Relaxed surfaces of TlRh2As2 (I4/mmm)

Miller indices refer to the conventional cell with roughly a = 4.0 Å, c = 13.4 Å. A slab's termination, or an adsorbate's site, needn't be the most stable one. Unless it was free, the lattice is the bulk crystal's, which may come from another functional.

A (001) slab (8 As, 8 Rh and 4 Tl atoms), relaxed in r2SCAN:
20
Lattice="3.9875 0 0 0 7.975 0 0 0 27.8247" pbc="T T F"
Tl 0 0 7.749
As 1.994 2.078 9.178
As 1.994 5.897 9.178
Rh 1.994 0 10.494
Rh 0 1.999 10.555
Rh 1.994 3.987 10.631
Rh 0 5.976 10.555
As 0 0 11.9
As 0 3.987 12
Tl 1.994 1.986 13.912
Tl 1.994 5.989 13.912
As 0 3.987 15.825
As 0 0 15.924
Rh 1.994 3.987 17.193
Rh 1.994 0 17.33
Rh 0 1.999 17.27
Rh 0 5.976 17.27
As 1.994 2.078 18.647
As 1.994 5.897 18.647
Tl 0 0 20.076

A (101) slab (16 As, 16 Rh and 8 Tl atoms), relaxed in r2SCAN with the first 18 atoms held:
40
Lattice="3.9875 0 0 0 14.0043 0 0 0 29.6898" pbc="T T F"
Rh 1.994 2.082 11.978
Rh 0 9.084 11.978
As 0 3.406 12.371
As 1.994 10.408 12.371
As 1.994 0.19 13.496
As 0 7.192 13.496
Rh 0 1.514 13.889
Rh 1.994 8.516 13.889
Tl 1.994 4.731 14.845
Tl 0 11.734 14.845
Rh 1.994 0.947 15.8
Rh 0 7.949 15.8
As 0 2.271 16.194
As 1.994 9.273 16.194
As 0 6.057 17.318
As 1.994 13.059 17.318
Rh 0 0.379 17.712
Rh 1.994 7.381 17.712
Tl 0 2.347 6.214
Rh 1.994 3.247 8.239
Rh 0 10.289 8.274
As 0 4.496 8.392
As 1.994 11.478 8.436
As 1.994 1.359 9.654
As 0 8.366 9.651
Rh 0 2.669 10.083
Rh 1.994 9.675 10.087
Tl 1.994 5.708 10.644
Tl 0 12.797 10.698
Tl 1.994 3.668 18.992
Tl 0 10.757 19.046
Rh 0 6.79 19.603
Rh 1.994 13.796 19.607
As 0 1.102 20.036
As 1.994 8.099 20.039
As 0 4.987 21.253
As 1.994 11.969 21.297
Rh 1.994 6.176 21.415
Rh 0 13.218 21.45
Tl 1.994 0.114 23.476

A (110) slab (24 As, 24 Rh and 12 Tl atoms), relaxed in r2SCAN:
60
Lattice="5.6392 0 0 0 13.4247 0 0 0 31.3175" pbc="T T F"
Tl 0 0 6.446
As 0 2.815 6.935
As 0 10.61 6.935
Tl 2.82 0 8.434
Rh 1.421 2.395 8.732
Rh 4.219 2.395 8.732
Rh 1.421 11.03 8.732
Rh 4.219 11.03 8.732
As 2.82 4.17 9.584
As 2.82 9.255 9.584
Tl 0 6.712 9.951
As 0 1.59 10.435
As 0 11.835 10.435
Rh 1.418 3.299 11.411
Rh 4.221 3.299 11.411
Rh 1.418 10.126 11.411
Rh 4.221 10.126 11.411
Tl 2.82 6.712 12.594
As 0 4.759 12.725
As 0 8.666 12.725
As 2.82 2.011 12.875
As 2.82 11.413 12.875
Tl 0 0 13.111
Rh 1.4 3.42 14.235
Rh 4.239 3.42 14.235
Rh 1.4 10.005 14.235
Rh 4.239 10.005 14.235
Tl 0 6.712 15.522
As 0 2.007 15.635
As 0 11.418 15.635
As 2.82 4.706 15.683
As 2.82 8.719 15.683
Tl 2.82 0 15.796
Rh 1.42 3.293 17.083
Rh 4.219 3.293 17.083
Rh 1.42 10.132 17.083
Rh 4.219 10.132 17.083
Tl 2.82 6.712 18.207
As 0 4.701 18.443
As 0 8.724 18.443
As 2.82 1.953 18.592
As 2.82 11.471 18.592
Tl 0 0 18.723
Rh 1.402 3.414 19.906
Rh 4.238 3.414 19.906
Rh 1.402 10.011 19.906
Rh 4.238 10.011 19.906
As 2.82 5.122 20.883
As 2.82 8.302 20.883
Tl 2.82 0 21.366
As 0 2.542 21.733
As 0 10.882 21.733
Rh 1.399 4.317 22.586
Rh 4.24 4.317 22.586
Rh 1.399 9.107 22.586
Rh 4.24 9.107 22.586
Tl 0 6.712 22.884
As 2.82 3.898 24.382
As 2.82 9.527 24.382
Tl 2.82 6.712 24.872

A (001) slab (4 As, 4 Rh and 2 Tl atoms), relaxed in r2SCAN with the first 4 atoms held:
10
Lattice="3.9875 0 0 0 3.9875 0 0 0 25.8499" pbc="T T F"
Rh 1.994 0 10.556
Rh 0 1.994 10.556
As 0 0 11.938
Tl 1.994 1.994 13.912
Tl 0 0 7.705
As 1.994 1.994 9.141
As 0 0 15.834
Rh 1.994 0 17.213
Rh 0 1.994 17.213
As 1.994 1.994 18.578

A (101) slab (8 As, 8 Rh and 4 Tl atoms), relaxed in r2SCAN with the first 7 atoms held:
20
Lattice="3.9875 0 0 -1.9937 7.0022 0 0 0 28.7341" pbc="T T F"
Rh 1.994 2.082 11.978
As 0 3.406 12.371
As 1.994 0.19 13.496
Rh 0 1.514 13.889
Tl 1.994 4.731 14.845
Rh 1.994 0.947 15.8
As 0 2.271 16.194
Tl 0 2.27 6.259
Rh 1.994 3.237 8.237
As 0 4.488 8.378
As 1.994 1.355 9.661
Rh 0 2.671 10.082
Tl 1.994 5.7 10.644
As 0 6.062 17.327
Rh 0 0.385 17.703
Tl 1.994 3.701 19.013
Rh 0 6.817 19.603
As 0 1.126 20.029
As 0 5.026 21.265
Rh 1.994 6.213 21.418

A (102) slab (14 As, 14 Rh and 7 Tl atoms), relaxed in r2SCAN with the first 13 atoms held:
35
Lattice="3.9875 0 0 0 15.6148 0 0 0 26.0957" pbc="T T F"
Tl 1.994 2.716 11.334
Rh 1.994 6.62 11.334
Rh 1.994 14.427 11.334
As 0 0 12.039
As 1.994 12.221 12.342
Rh 0 5.601 13.048
Tl 0 9.505 13.048
Rh 0 13.409 13.048
As 1.994 6.789 13.753
As 0 3.396 14.056
Tl 1.994 0.68 14.762
Rh 1.994 4.583 14.762
Rh 1.994 12.391 14.762
As 0 8.027 7.192
Tl 1.994 5.58 7.812
Tl 0 11.104 7.807
Rh 1.994 0.889 8.084
Rh 1.994 8.891 8.105
As 0 1.995 8.574
As 1.994 14.267 8.906
Rh 0 15.438 9.649
Rh 0 7.719 9.68
As 1.994 8.882 10.447
As 0 5.475 10.606
As 0 13.535 15.49
As 1.994 10.128 15.648
Rh 0 3.572 16.446
Rh 0 11.291 16.416
As 1.994 4.743 17.189
As 0 1.401 17.521
Rh 1.994 2.506 18.012
Rh 1.994 10.119 17.99
Tl 0 7.907 18.289
Tl 1.994 13.431 18.283
As 0 10.984 18.904

A (105) slab (24 As, 24 Rh and 12 Tl atoms), relaxed in r2SCAN:
60
Lattice="7.975 0 0 -1.9937 12.0179 0 0 0 27.7627" pbc="T T F"
Tl 0.005 0.481 7.507
As 2.054 2.878 7.811
As 5.929 2.88 7.805
As 3.993 6.345 8.031
Rh 2.015 5.225 8.166
Rh 5.97 5.225 8.167
Rh 0.004 3.498 8.963
Rh 3.992 3.57 9.049
As 0.006 6.002 9.047
Tl 2.037 8.573 9.337
Tl 5.924 8.568 9.355
As 0.022 11.385 9.9
As 3.966 11.387 9.875
Rh 2.003 1.794 9.998
Rh 5.977 1.794 9.99
Rh -0.002 0.116 11.027
Rh 3.992 0.104 11.05
As -0.001 2.538 11.148
As 3.994 2.511 11.18
Tl 2.053 5.22 11.33
Tl 5.921 5.225 11.319
Rh 3.992 10.484 12.124
As 3.985 8.049 12.169
As 0.001 8.071 12.183
Rh -0.002 10.507 12.162
Rh 1.996 8.878 13.272
Rh 5.979 8.875 13.27
As 2.011 11.269 13.304
As 5.967 11.278 13.286
Tl 1.997 2.051 13.854
Tl 5.978 2.139 13.909
As 0.014 4.93 14.476
As 3.971 4.939 14.459
Rh 0.003 7.333 14.492
Rh 3.985 7.331 14.49
Rh 1.989 5.725 15.638
Rh 5.983 5.702 15.601
As 5.98 8.137 15.58
As 1.996 8.159 15.593
Tl 0.06 10.983 16.443
Tl 3.928 10.988 16.433
As 0.001 1.652 16.615
As 3.981 1.679 16.583
Rh 0.002 4.074 16.736
Rh 3.983 4.086 16.713
Rh 1.998 2.397 17.773
Rh 5.972 2.397 17.765
As 2.015 4.822 17.888
As 5.959 4.824 17.863
Tl 0.057 7.641 18.408
Tl 3.944 7.635 18.425
Rh 3.983 0.62 18.713
As 5.975 10.206 18.716
Rh -0.004 0.693 18.8
Rh 0.011 10.983 19.596
Rh 3.966 10.984 19.597
As 1.989 9.864 19.731
As 2.046 1.31 19.957
As 5.921 1.313 19.952
Tl -0.005 3.709 20.256

A (105) slab (36 As, 36 Rh and 18 Tl atoms), relaxed in r2SCAN:
90
Lattice="7.975 0 0 -1.9937 12.0179 0 0 0 34.4441" pbc="T T F"
Tl 0.002 0.463 7.51
As 2.051 2.859 7.797
As 5.926 2.86 7.793
As 3.988 6.346 7.979
Rh 2.02 5.208 8.156
Rh 5.957 5.208 8.152
Rh 0.001 3.483 8.95
Rh 3.989 3.538 9.037
As 0 6 8.995
Tl 2.041 8.524 9.239
Tl 5.922 8.515 9.26
As 0.021 11.358 9.912
As 3.966 11.361 9.89
Rh 1.999 1.767 9.985
Rh 5.977 1.768 9.981
Rh -0.002 0.099 11.033
Rh 3.99 0.086 11.056
As -0.001 2.525 11.134
As 3.989 2.492 11.169
Tl 2.064 5.209 11.269
Tl 5.91 5.207 11.266
As -0.003 8.07 12.175
As 3.99 8.053 12.158
Rh -0.002 10.497 12.187
Rh 3.99 10.478 12.152
Rh 1.997 8.857 13.283
Rh 5.978 8.864 13.288
As 2.008 11.268 13.318
As 5.968 11.283 13.297
Tl 1.991 2.086 13.821
Tl 5.979 2.115 13.851
As 0.001 4.878 14.429
As 3.987 4.869 14.426
Rh -0.001 7.279 14.466
Rh 3.988 7.267 14.454
Rh 1.995 5.633 15.588
Rh 5.98 5.631 15.587
As 2.001 8.065 15.578
As 5.973 8.064 15.581
Tl -0.003 10.803 16.107
Tl 3.99 10.834 16.158
As 0.003 1.555 16.609
As 3.985 1.553 16.608
Rh 0 3.979 16.683
Rh 3.987 3.976 16.679
Rh 1.994 2.31 17.765
Rh 5.981 2.307 17.761
As 1.996 4.733 17.836
As 5.978 4.731 17.836
Tl -0.003 7.469 18.286
Tl 3.99 7.5 18.337
Rh 0.001 0.655 18.857
Rh 3.986 0.653 18.856
As 1.986 10.238 18.866
As 5.99 10.24 18.863
As 1.994 1.417 20.018
As 5.98 1.408 20.015
Rh -0.001 11.037 19.99
Rh 3.989 11.025 19.978
Tl 0.002 4.17 20.593
Tl 3.99 4.199 20.623
As 1.98 7.035 21.126
As 5.995 7.021 21.147
Rh 1.991 9.446 21.161
Rh 5.984 9.44 21.156
Rh -0.002 7.825 22.292
Rh 3.989 7.806 22.257
As 3.99 10.234 22.269
As -0.003 10.25 22.286
Tl 0.071 1.079 23.178
Tl 3.917 1.076 23.175
As 1.992 3.793 23.275
As 5.983 3.761 23.31
Rh 1.991 6.199 23.389
Rh 5.983 6.187 23.411
Rh 0.005 4.517 24.463
Rh 3.982 4.518 24.459
As 3.967 6.946 24.532
As 0.021 6.943 24.554
Tl 1.946 9.78 25.205
Tl 6.041 9.789 25.184
As 5.982 0.286 25.449
Rh 1.993 2.747 25.407
Rh 5.98 2.803 25.494
Rh 0.024 1.077 26.292
Rh 3.962 1.077 26.288
As -0.001 11.957 26.465
As 3.93 3.426 26.647
As 0.055 3.426 26.651
Tl 5.979 5.823 26.934
